Relaxed structures: Pm-3m PrCd(100) on R-3m CdCl2(0001)

5 cells of PrCd(100) on 6 of CdCl2(0001), with [010] along [1-210]; the film is strained by +3.7% and −0.2% in the plane and −3.5% along its normal. The learned potential PET-MAD placed the film on the substrate, for up to three pairs of terminations. DFT then relaxed up to 6 Å on each side of the interface, with the rest of the substrate held and the rest of the film rigid, and the same atoms of each slab alone.

The interface (39 Cd, 48 Cl and 15 Pr atoms), relaxed in r2SCAN+rVV10:
102
Lattice="3.8401 0 0 0 19.9539 0 0 0 46.08" pbc="T T F"
Cl 1.917 1.107 6.853
Cl 3.837 4.432 6.853
Cl 1.917 7.758 6.853
Cl 3.837 11.084 6.853
Cl 1.917 14.409 6.853
Cl 3.837 17.735 6.853
Cd 3.838 -0.001 8.296
Cd 1.918 3.325 8.296
Cd 3.838 6.651 8.296
Cd 1.918 9.976 8.296
Cd 3.838 13.302 8.296
Cd 1.918 16.627 8.296
Cl 3.838 2.217 9.732
Cl 1.918 5.542 9.732
Cl 3.838 8.868 9.732
Cl 1.918 12.194 9.732
Cl 3.838 15.519 9.732
Cl 1.918 18.845 9.732
Cl 0 0 12.693
Cl 1.92 3.326 12.693
Cl 0 6.651 12.693
Cl 1.92 9.977 12.693
Cl 0 13.303 12.693
Cl 1.92 16.628 12.693
Cd 0 2.217 14.133
Cd 1.92 5.543 14.133
Cd 0 8.868 14.133
Cd 1.92 12.194 14.133
Cd 0 15.52 14.133
Cd 1.92 18.845 14.133
Cl 1.92 1.109 15.572
Cl 0 4.434 15.572
Cl 1.92 7.76 15.572
Cl 0 11.086 15.572
Cl 1.92 14.411 15.572
Cl 0 17.737 15.572
Cl 0 2.217 18.485
Cl 1.92 5.543 18.485
Cl 0 8.868 18.485
Cl 1.92 12.194 18.485
Cl 0 15.52 18.485
Cl 1.92 18.845 18.485
Cd 1.92 1.109 19.925
Cd 0 4.434 19.925
Cd 1.92 7.76 19.925
Cd 0 11.086 19.925
Cd 1.92 14.411 19.925
Cd 0 17.737 19.925
Cl 0 0 21.364
Cl 1.92 3.326 21.364
Cl 0 6.651 21.364
Cl 1.92 9.977 21.364
Cl 0 13.303 21.364
Cl 1.92 16.628 21.364
Cl 0.008 4.941 24.122
Cl 0.008 10.845 24.333
Cd 1.928 3.354 24.433
Cl 1.928 7.733 24.433
Cl 0.007 1.565 24.541
Cl 1.928 14.336 24.498
Cl 0.01 18.033 25.287
Cd 1.928 11.933 25.564
Cd 0.008 15.653 25.813
Cd 0.008 8.267 25.913
Cd 1.941 0.083 26.614
Cl 1.93 4.052 27.033
Cl 1.929 9.765 27.332
Cl 0.009 12.698 27.343
Cl 1.929 15.44 27.644
Cd 0.013 2.126 28.132
Cl 0.01 6.93 28.233
Cl 0.014 18.226 28.913
Pr 1.926 12.654 29.727
Pr 1.929 4.663 29.786
Pr 1.934 0.288 29.919
Pr 1.931 8.565 29.978
Pr 1.935 16.471 30.252
Cd 0.01 10.72 31.589
Cd 0.011 2.582 31.661
Cd 0.01 14.306 31.771
Cd 0.01 6.577 31.908
Cd 0.011 18.502 32.248
Pr 1.931 4.524 33.618
Pr 1.929 8.624 33.633
Pr 1.93 0.68 33.667
Pr 1.931 12.479 33.696
Pr 1.929 16.417 33.756
Cd 0.011 2.558 35.554
Cd 0.011 6.548 35.554
Cd 0.011 10.539 35.554
Cd 0.011 14.53 35.554
Cd 0.011 18.521 35.554
Pr 1.927 0.553 37.507
Pr 1.927 4.544 37.507
Pr 1.927 8.535 37.507
Pr 1.927 12.525 37.507
Pr 1.927 16.516 37.507
Cd 0.01 2.548 39.315
Cd 0.01 6.538 39.315
Cd 0.01 10.529 39.315
Cd 0.01 14.52 39.315
Cd 0.01 18.511 39.315

The strained slab of Pm-3m PrCd(100) alone (15 Cd and 15 Pr atoms), relaxed in r2SCAN+rVV10:
30
Lattice="3.8401 0 0 0 19.9539 0 0 0 23.04" pbc="T T F"
Pr 1.942 0.984 6.931
Pr 1.942 4.975 6.931
Pr 1.942 8.967 6.931
Pr 1.942 12.96 6.934
Pr 1.942 16.947 6.934
Cd 0.022 2.979 8.645
Cd 0.022 6.972 8.643
Cd 0.022 10.96 8.646
Cd 0.022 18.945 8.648
Cd 0.022 14.954 8.652
Pr 1.942 0.987 10.568
Pr 1.943 4.977 10.565
Pr 1.943 8.967 10.568
Pr 1.943 12.957 10.567
Pr 1.943 16.951 10.568
Cd 0.022 2.982 12.47
Cd 0.022 6.973 12.47
Cd 0.022 10.963 12.47
Cd 0.022 14.954 12.47
Cd 0.022 18.945 12.47
Pr 1.938 0.977 14.423
Pr 1.938 4.968 14.423
Pr 1.938 8.959 14.423
Pr 1.938 12.95 14.423
Pr 1.938 16.94 14.423
Cd 0.021 2.972 16.231
Cd 0.021 6.963 16.231
Cd 0.021 10.953 16.231
Cd 0.021 14.944 16.231
Cd 0.021 18.935 16.231

The interface (39 Cd, 48 Cl and 15 Pr atoms), relaxed in r2SCAN+rVV10:
102
Lattice="3.8401 0 0 0 19.9539 0 0 0 46.08" pbc="T T F"
Cl 1.917 1.107 6.655
Cl 3.837 4.432 6.655
Cl 1.917 7.758 6.655
Cl 3.837 11.084 6.655
Cl 1.917 14.409 6.655
Cl 3.837 17.735 6.655
Cd 3.838 -0.001 8.098
Cd 1.918 3.325 8.098
Cd 3.838 6.651 8.098
Cd 1.918 9.976 8.098
Cd 3.838 13.302 8.098
Cd 1.918 16.627 8.098
Cl 3.838 2.217 9.534
Cl 1.918 5.542 9.534
Cl 3.838 8.868 9.534
Cl 1.918 12.194 9.534
Cl 3.838 15.519 9.534
Cl 1.918 18.845 9.534
Cl 0 0 12.495
Cl 1.92 3.326 12.495
Cl 0 6.651 12.495
Cl 1.92 9.977 12.495
Cl 0 13.303 12.495
Cl 1.92 16.628 12.495
Cd 0 2.217 13.935
Cd 1.92 5.543 13.935
Cd 0 8.868 13.935
Cd 1.92 12.194 13.935
Cd 0 15.52 13.935
Cd 1.92 18.845 13.935
Cl 1.92 1.109 15.374
Cl 0 4.434 15.374
Cl 1.92 7.76 15.374
Cl 0 11.086 15.374
Cl 1.92 14.411 15.374
Cl 0 17.737 15.374
Cl 0 2.217 18.288
Cl 1.92 5.543 18.288
Cl 0 8.868 18.288
Cl 1.92 12.194 18.288
Cl 0 15.52 18.288
Cl 1.92 18.845 18.288
Cd 1.92 1.109 19.727
Cd 0 4.434 19.727
Cd 1.92 7.76 19.727
Cd 0 11.086 19.727
Cd 1.92 14.411 19.727
Cd 0 17.737 19.727
Cl 0 0 21.166
Cl 1.92 3.326 21.166
Cl 0 6.651 21.166
Cl 1.92 9.977 21.166
Cl 0 13.303 21.166
Cl 1.92 16.628 21.166
Cl 1.923 1.117 24.079
Cl 0.004 4.444 24.071
Cl 1.923 7.752 24.091
Cl 0.003 11.083 24.079
Cl 1.924 14.41 24.089
Cl 0.003 17.747 24.07
Cd 0.003 0.006 25.505
Cd 1.924 3.344 25.499
Cd 0.004 6.642 25.526
Cd 1.923 9.976 25.504
Cd 0.004 13.294 25.515
Cd 1.924 16.643 25.494
Cl 0.004 2.234 26.945
Cl 0.004 15.527 26.948
Cl 1.924 5.541 26.978
Cl 0.003 8.869 26.957
Cl 1.924 12.187 26.964
Cl 1.923 18.85 26.956
Cd 0.032 3.324 30.023
Cd 0.032 7.753 30.032
Cd 0.032 15.524 30.044
Cd 0.032 11.423 30.081
Cd 0.032 19.593 30.083
Pr 1.951 5.536 31.694
Pr 1.951 13.519 31.845
Pr 1.952 17.511 31.854
Pr 1.952 1.545 31.952
Pr 1.952 9.532 31.957
Cd 0.031 3.632 33.791
Cd 0.031 7.444 33.79
Cd 0.031 15.514 33.818
Cd 0.032 11.573 33.852
Cd 0.032 19.465 33.854
Pr 1.951 1.55 35.685
Pr 1.951 5.54 35.685
Pr 1.951 9.531 35.685
Pr 1.951 13.522 35.685
Pr 1.951 17.513 35.685
Cd 0.034 3.54 37.676
Cd 0.034 7.531 37.676
Cd 0.034 11.522 37.676
Cd 0.034 15.513 37.676
Cd 0.034 19.503 37.676
Pr 1.953 1.542 39.404
Pr 1.953 5.533 39.404
Pr 1.953 9.524 39.404
Pr 1.953 13.515 39.404
Pr 1.953 17.506 39.404

The strained slab of Pm-3m PrCd(100) alone (15 Cd and 15 Pr atoms), relaxed in r2SCAN+rVV10:
30
Lattice="3.8401 0 0 0 19.9539 0 0 0 22.4" pbc="T T F"
Cd 0.033 3.544 6.503
Cd 0.033 7.535 6.503
Cd 0.033 11.526 6.503
Cd 0.033 15.517 6.503
Cd 0.033 19.507 6.503
Pr 1.95 1.549 8.312
Pr 1.95 5.54 8.312
Pr 1.95 9.531 8.312
Pr 1.95 13.522 8.312
Pr 1.95 17.512 8.312
Cd 0.033 3.551 10.261
Cd 0.033 7.541 10.261
Cd 0.033 11.532 10.261
Cd 0.033 15.523 10.261
Cd 0.033 19.514 10.261
Pr 1.948 1.556 12.178
Pr 1.948 5.547 12.178
Pr 1.948 9.537 12.178
Pr 1.948 13.528 12.178
Pr 1.948 17.519 12.178
Cd 0.031 3.547 14.17
Cd 0.031 7.537 14.17
Cd 0.031 11.528 14.17
Cd 0.031 15.519 14.17
Cd 0.031 19.51 14.17
Pr 1.949 1.549 15.897
Pr 1.949 5.539 15.897
Pr 1.949 9.53 15.897
Pr 1.949 13.521 15.897
Pr 1.949 17.512 15.897
